Crystal record: Cs2NaFeI6 (P-3m1)

Cs2NaFeI6 was modelled from Cs2NaVI6 (P-3m1; itself a constructed crystal) by replacing V by Fe.

How was it computed?
Structure relaxed by r2SCAN in the program VASP. Also run on that structure: the hybrid HSE06 (VASP).

Computing times, on virtual CPUs of a shared Intel Xeon server
Method | k-points | One run
r2SCAN (VASP) | 5×5×5 | not given
r2SCAN (GPAW) | 5×5×5 | 6.1 min on 8 CPUs
MN15-L (VASP) | 5×5×5 | not given
r2SCAN+SOC (VASP) | 5×5×5 | not given
LAK (VASP) | 5×5×5 | not given
HSE06 (VASP) | 3×3×3 | not given
One run is the wall time to compute the 10-atom cell from scratch, at fixed geometry with those k-points, plus any analysis of its bands, orbitals and charges, which differs between methods.

Spin-orbit coupling is left out of the properties listed below, though the crystal holds I. The formation energy's elemental references include the I2 molecule. The spins were started parallel, and another order may lie lower.

What does the calculation predict?
Property | r2SCAN | HSE06
Band gap (eV) | 0.79 | 1.61
Formation energy (eV/atom) | −1.280 | n/a
Spin moment per atom (μB) | 0.50 | 0.50
Volume per atom (Å³) | 43.35 | n/a

In r2SCAN the valence edge is mainly I p; the conduction edge is mainly Fe d. Local-orbital LDA in the program SIESTA disagrees on the volume per atom, giving 36.79 Å³. PBEsol in the program VASP disagrees on the band gap, giving 0.00 eV. PBEsol+DMFT in the program w2dynamics has no result, as it moved more charge than its fixed density allows.

What is known of its stability?
At 0 K, the machine-learned potential PET-OMat-S finds no imaginary vibration in a supercell of 80 atoms.

Where are the atoms?
The crystal is trigonal (P-3m1). Its primitive cell in JSON:
{"lattice_angstrom": [[7.1378, 0.0, -4.121], [-7.1378, 0.0, -4.121], [0.0, 7.3693, 0.0]], "species": ["Na", "Fe", "I", "I", "I", "I", "I", "I", "Cs", "Cs"], "fractional": [[0.0, 0.0, 0.0], [0.0, 0.0, 0.5], [0.1621, 0.8379, 0.7186], [0.8379, 0.1621, 0.2814], [0.1621, 0.3242, 0.7186], [0.8379, 0.6758, 0.2814], [0.6758, 0.8379, 0.7186], [0.3242, 0.1621, 0.2814], [0.3333, 0.6667, 0.2799], [0.6667, 0.3333, 0.7201]]}